Relaxed structures: In0.375Al0.625As0.9375P0.0625/In0.6875Al0.3125As0.3125P0.6875 on InP(110)

Each layer is strained to the substrate's lattice, and an alloy is one quasirandom cell.

A superlattice of the two layers (Al30As40In34P24), relaxed in r2SCAN:
128
Lattice="8.3226 0 0 0 11.77 0 0 0 32.5641" pbc="T T T"
In 0.04 0.07 0.932
As 2.165 4.333 0.934
Al 4.126 5.853 0.971
As 6.254 10.285 0.965
In 4.121 0.012 1.098
In 0.033 5.89 1.111
As 6.149 4.453 1.161
As 2.059 10.172 1.195
As 8.321 1.706 2.995
Al 2.102 3.017 3.039
As 4.046 7.249 3.031
Al 6.209 3.02 3.147
In 6.245 8.745 3.07
As 4.146 1.608 3.191
P 0.101 7.366 3.21
Al 2.06 8.748 3.184
In 0.039 0.068 5.055
Al 4.126 0.072 5.111
As 2.07 4.449 5.065
As 6.249 4.512 5.127
Al 4.127 5.847 5.07
Al 0.034 5.894 5.074
As 2.19 10.272 5.137
As 6.136 10.439 5.06
As 0.098 7.366 7.036
As 4.149 1.597 7.051
As 0.005 1.706 7.107
Al 2.101 3.014 7.092
Al 6.215 3.026 7.118
As 4.055 7.254 7.106
Al 2.108 8.796 7.12
In 6.205 8.79 7.083
Al 4.129 5.848 9.144
In 0.044 0.075 9.161
In 4.12 0.059 9.205
As 2.185 4.345 9.176
As 6.14 4.404 9.176
In 0.032 5.875 9.207
As 2.073 10.152 9.177
As 6.251 10.324 9.178
As 0.007 1.722 11.205
Al 6.211 3.033 11.235
As 4.057 7.256 11.171
Al 2.063 8.75 11.21
In 6.251 8.747 11.247
As 4.149 1.615 11.339
Al 2.106 3.023 11.263
P 0.103 7.355 11.309
In 0.041 0.071 13.241
As 6.25 4.518 13.224
Al 0.039 5.916 13.205
Al 4.131 5.859 13.202
As 2.187 10.282 13.159
As 6.143 10.447 13.231
Al 4.128 0.076 13.259
As 2.077 4.456 13.291
Al 6.215 3.003 15.209
As 4.054 7.324 15.177
As 0.104 7.403 15.165
Al 2.115 8.849 15.162
As 4.151 1.551 15.258
As 0.001 1.698 15.292
Al 2.1 2.995 15.323
In 6.208 8.842 15.284
As 2.184 10.334 17.123
P 6.241 4.326 17.157
In 0.028 5.773 17.238
Al 4.122 0.104 17.28
In 4.127 5.751 17.299
In 0.036 0.095 17.37
P 2.07 4.214 17.376
As 6.136 10.447 17.355
P 4.049 1.491 19.217
In 2.054 8.773 19.237
In 6.222 2.899 19.277
P 8.315 7.291 19.275
Al 2.094 2.891 19.391
In 6.275 8.823 19.402
P 0.098 1.531 19.495
As 4.167 7.232 19.466
P 6.144 4.448 21.313
In 0.034 5.784 21.33
As 1.961 10.36 21.305
In 4.176 11.769 21.296
Al 8.321 0.082 21.388
P 2.183 4.292 21.378
Al 4.136 5.743 21.417
P 6.373 10.432 21.384
P 0.104 1.516 23.293
In 6.271 2.915 23.345
P 4.166 7.205 23.298
In 2.104 8.732 23.344
In 6.23 8.783 23.347
Al 2.051 2.922 23.371
P 0.001 7.297 23.384
As 4.061 1.485 23.455
In 0.042 0.081 25.425
P 2.055 4.192 25.422
P 6.264 4.356 25.423
In 4.129 5.745 25.416
In 0.033 5.785 25.426
As 2.19 10.327 25.423
As 6.144 10.405 25.423
Al 4.127 0.06 25.451
P 4.059 1.482 27.353
Al 2.094 2.879 27.457
In 6.227 2.882 27.485
P 0.003 7.299 27.458
In 2.061 8.767 27.513
In 6.276 8.817 27.507
P 0.101 1.503 27.574
As 4.169 7.214 27.615
P 2.181 4.289 29.439
In 4.18 11.764 29.429
Al -0.001 0.075 29.498
P 6.148 4.442 29.507
In 0.034 5.764 29.487
P 6.369 10.42 29.494
Al 4.137 5.728 29.578
As 1.971 10.355 29.576
P 0.103 1.532 31.389
Al 2.053 2.939 31.422
In 6.228 8.735 31.434
As 4.063 1.535 31.533
P 4.167 7.144 31.516
P 8.315 7.267 31.539
In 6.276 2.952 31.562
In 2.099 8.686 31.593
